Relaxed point defects in GaGe2Sb (I-42d)

Each is one defect in a periodic cell, named by the atoms that it adds and removes. Nearby atoms may have rearranged, and its site needn't be the most stable one. Unless it was free, the lattice is the bulk crystal's, which may come from another functional.

One interstitial Pt atom (Ga12Ge24PtSb12, charge +4), loosely relaxed in r2SCAN+rVV10:
49
Lattice="2.947 -8.8411 -5.9169 2.947 8.8411 -5.9169 8.8411 -2.947 5.9169" pbc="T T T"
Sb 8.804 0.003 -8.866
Ga 5.77 -2.939 -8.644
Ge 7.36 -1.615 -7.376
Ge 4.49 1.681 -7.41
Ge 4.346 -4.334 -7.278
Sb 5.899 -5.923 -5.867
Ga 2.918 -2.95 -5.856
Ga 8.83 -2.945 -5.875
Sb 5.861 0.007 -5.861
Sb 11.788 0.004 -5.895
Ga 8.801 2.929 -5.9
Ge 4.464 4.296 -4.69
Ge 13.429 -4.313 -4.582
Ge 4.223 -7.367 -4.399
Ge 7.569 -4.447 -4.434
Ge 4.259 -1.518 -4.416
Ge 10.201 -1.527 -4.438
Ge 7.542 1.456 -4.435
Ga 2.965 -5.829 -2.976
Sb 5.953 -2.943 -2.982
Ga 8.825 -0.092 -2.953
Ga 8.771 -5.911 -2.893
Sb 11.8 -2.997 -2.883
Ga 2.987 -0.052 -2.945
Sb 5.887 2.899 -2.903
Ge 7.326 4.695 -1.576
Ge 10.306 -10.448 -1.481
Ge 10.309 -4.653 -1.453
Ge 4.502 -4.595 -1.524
Ge 1.475 -1.294 -1.487
Ge 10.274 1.4 -1.486
Ge 7.329 -7.225 -1.424
Ge 7.391 -1.333 -1.425
Ge 4.382 1.27 -1.447
Sb 3.027 -2.913 -0.113
Ga 11.596 -0.229 -0.077
Ga 0.056 0.078 -0.082
Sb 8.809 -3.031 0
Ga 5.868 -0.041 -0.024
Sb 8.588 2.906 0.016
Pt 11.049 2.128 0.924
Ge 10.454 -7.365 1.506
Ge 7.149 -4.461 1.482
Ge 10.436 -1.606 1.533
Ge 4.57 -1.468 1.532
Ge 7.088 1.406 1.579
Ga 5.959 -2.904 2.932
Sb 8.852 -0.014 2.94
Sb 8.842 -5.863 2.957

One interstitial Pt atom (Ga12Ge24PtSb12, charge +2), loosely relaxed in r2SCAN+rVV10:
49
Lattice="2.947 -8.8411 -5.9169 2.947 8.8411 -5.9169 8.8411 -2.947 5.9169" pbc="T T T"
Ga 5.845 -2.961 -8.72
Ge 4.466 1.656 -7.474
Ge 7.377 -1.607 -7.401
Ge 4.382 -4.285 -7.3
Sb 5.9 -5.897 -5.87
Ga 8.84 -2.942 -5.9
Sb 5.863 0.021 -5.904
Ga 8.841 2.928 -5.913
Ge 4.479 4.141 -4.79
Ge 13.339 -4.285 -4.677
Ge 4.249 -7.373 -4.404
Ge 7.558 -4.412 -4.427
Ge 4.251 -1.475 -4.425
Ge 10.173 -1.504 -4.441
Ge 7.532 1.483 -4.438
Sb 5.913 -8.839 -2.965
Ga 2.995 -5.833 -2.973
Sb 5.936 -2.921 -2.982
Ga 8.84 -0.037 -2.955
Ga 8.799 -5.889 -2.92
Sb 11.798 -3.001 -2.925
Ga 2.981 -0.002 -2.949
Sb 5.882 2.96 -2.91
Ge 7.342 4.728 -1.581
Ge 10.348 -10.442 -1.515
Ge 4.498 -4.586 -1.51
Ge 10.295 -4.619 -1.454
Ge 1.511 -1.311 -1.495
Ge 7.375 -1.295 -1.451
Ge 10.282 1.366 -1.507
Ge 7.359 -7.219 -1.441
Ge 4.4 1.311 -1.446
Sb 3.043 -2.926 -0.066
Ga 11.671 -0.205 -0.09
Ga 0.093 0.082 -0.09
Sb 8.86 -8.856 0.001
Ga 11.767 -5.871 0.036
Sb 8.818 -2.972 -0.001
Ga 5.891 0.008 -0.007
Sb 8.628 2.99 -0.026
Pt 11.109 2.205 0.875
Ge 10.492 -7.372 1.481
Ge 7.192 -4.457 1.472
Ge 4.62 -1.463 1.491
Ge 10.443 -1.54 1.522
Ge 7.103 1.472 1.526
Sb 8.871 -5.883 2.946
Ga 5.978 -2.923 2.916
Sb 8.852 0.056 2.922

One interstitial Pt atom (Ga12Ge24PtSb12), loosely relaxed in r2SCAN+rVV10:
49
Lattice="2.947 -8.8411 -5.9169 2.947 8.8411 -5.9169 8.8411 -2.947 5.9169" pbc="T T T"
Ga 5.91 -0.002 -11.806
Ga 5.861 -3.013 -8.918
Sb 8.829 -0.024 -8.885
Ge 4.389 1.624 -7.452
Ge 7.325 -1.688 -7.433
Ge 4.466 -4.254 -7.322
Ga 8.818 -2.965 -5.971
Sb 5.872 -0.013 -5.969
Sb 5.941 -5.884 -5.857
Ga 3.004 -2.932 -5.886
Sb 11.77 -0.005 -5.914
Ge 10.101 -1.5 -4.486
Ge 7.534 1.464 -4.512
Ge 4.239 4.41 -4.494
Ge 4.253 -7.361 -4.425
Ge 7.563 -4.38 -4.4
Ge 13.442 -4.427 -4.439
Ge 4.265 -1.444 -4.412
Ga 2.947 -5.88 -2.963
Sb 11.761 -2.962 -3.007
Ga 8.824 -0.006 -3.039
Sb 5.872 2.915 -3.028
Ga 8.809 5.862 -3.013
Ga 8.867 -5.833 -2.918
Sb 5.929 -2.89 -2.93
Ga 3.023 0.02 -2.894
Ge 10.351 1.3 -1.63
Ge 7.296 4.582 -1.566
Ge 7.376 -7.212 -1.507
Ge 4.434 -4.575 -1.499
Ge 1.481 -1.269 -1.477
Ge 10.226 -10.605 -1.414
Ge 10.361 -4.602 -1.443
Ge 7.434 -1.241 -1.417
Ge 4.462 1.328 -1.429
Ga 11.813 0.016 -0.079
Sb 8.889 3.03 -0.114
Ga 5.909 -5.892 -0.049
Sb 8.879 -2.962 0.013
Sb 2.954 -2.941 -0.026
Ga 5.925 0.034 0.043
Pt 9.324 0.499 0.693
Ge 7.193 -4.431 1.448
Ge 10.509 -7.36 1.459
Ge 4.591 -1.463 1.46
Ge 10.508 -1.514 1.547
Ge 7.173 1.497 1.555
Sb 8.888 -5.842 2.906
Sb 8.785 -0.032 3.213

One interstitial Pt atom (Ga12Ge24PtSb12, charge +1, atomic moments summing to 0.6 μB), loosely relaxed in r2SCAN+rVV10:
49
Lattice="2.947 -8.8411 -5.9169 2.947 8.8411 -5.9169 8.8411 -2.947 5.9169" pbc="T T T"
Ga 6.024 -3.052 -8.814
Ge 4.418 1.685 -7.479
Ge 4.45 -4.25 -7.359
Ge 7.347 -1.572 -7.407
Sb 5.911 -5.901 -5.89
Ga 2.962 -2.932 -5.92
Ga 8.795 -2.897 -5.912
Sb 5.85 0.056 -5.921
Ga 8.84 2.942 -5.912
Ge 13.425 -4.335 -4.566
Ge 4.422 4.286 -4.536
Ge 4.264 -7.367 -4.421
Ge 7.56 -4.413 -4.43
Ge 4.252 -1.471 -4.437
Ge 10.19 -1.516 -4.449
Ge 7.57 1.45 -4.438
Sb 5.921 -8.83 -2.97
Ga 2.983 -5.852 -2.986
Sb 5.912 -2.941 -2.976
Ga 8.847 -0.082 -2.958
Ga 8.815 -5.901 -2.934
Sb 11.802 -3.003 -2.942
Ga 2.957 -0.04 -2.937
Sb 5.931 2.895 -2.906
Ge 7.288 4.759 -1.601
Ge 10.358 -10.427 -1.524
Ge 4.45 -4.592 -1.487
Ge 10.304 -4.622 -1.464
Ge 1.481 -1.33 -1.469
Ge 7.369 -1.324 -1.457
Ge 4.4 1.286 -1.454
Ge 10.207 1.372 -1.498
Ge 7.359 -7.203 -1.449
Ga 0.06 0.073 -0.065
Sb 8.863 -8.844 -0.008
Sb 8.834 -2.978 0.004
Sb 3.002 -2.94 -0.022
Ga 11.764 -0.149 -0.024
Ga 5.9 0.004 -0.016
Sb 8.601 3.076 -0.04
Pt 10.924 2.102 0.822
Ge 10.508 -7.36 1.463
Ge 7.2 -4.453 1.486
Ge 4.623 -1.458 1.473
Ge 10.474 -1.541 1.513
Ge 7.123 1.488 1.485
Ga 5.964 -2.909 2.915
Sb 8.882 0.073 2.897
Sb 8.856 -5.91 2.953

One interstitial Pt atom (Ga12Ge24PtSb12, charge +3, atomic moments summing to 0.6 μB), relaxed in r2SCAN+rVV10:
49
Lattice="2.947 -8.8411 -5.9169 2.947 8.8411 -5.9169 8.8411 -2.947 5.9169" pbc="T T T"
Sb 8.822 -0.007 -8.866
Ga 5.792 -2.958 -8.684
Ge 7.355 -1.623 -7.382
Ge 4.471 1.661 -7.431
Ge 4.353 -4.323 -7.287
Sb 5.894 -5.917 -5.863
Ga 8.823 -2.95 -5.874
Sb 5.859 0.007 -5.871
Sb 11.789 -0.017 -5.897
Ga 8.818 2.927 -5.899
Ge 4.47 4.207 -4.727
Ge 13.377 -4.3 -4.607
Ge 4.228 -7.375 -4.396
Ge 7.555 -4.441 -4.42
Ge 4.246 -1.506 -4.416
Ge 10.173 -1.518 -4.425
Ge 7.534 1.467 -4.426
Ga 2.971 -5.839 -2.967
Sb 5.938 -2.935 -2.977
Ga 8.775 -5.918 -2.898
Sb 11.784 -3.004 -2.887
Ga 8.822 -0.062 -2.933
Ga 2.973 -0.045 -2.938
Sb 5.875 2.914 -2.888
Ge 7.323 4.703 -1.565
Ge 10.317 -10.461 -1.485
Ge 4.497 -4.598 -1.515
Ge 1.481 -1.318 -1.483
Ge 10.269 1.377 -1.486
Ge 7.334 -7.233 -1.421
Ge 10.289 -4.65 -1.444
Ge 7.373 -1.324 -1.428
Ge 4.378 1.274 -1.436
Sb 3.033 -2.928 -0.084
Ga 11.638 -0.221 -0.062
Ga 0.07 0.071 -0.075
Sb 8.812 -3.005 0.006
Ga 5.875 -0.021 -0.001
Sb 8.608 2.958 0.02
Ga 11.758 -5.897 0.051
Pt 11.08 2.162 0.888
Ge 10.464 -7.378 1.499
Ge 7.166 -4.459 1.485
Ge 10.435 -1.582 1.54
Ge 4.589 -1.472 1.521
Ge 7.097 1.431 1.56
Ga 5.954 -2.924 2.937
Sb 8.84 0.003 2.94
Sb 8.845 -5.884 2.957
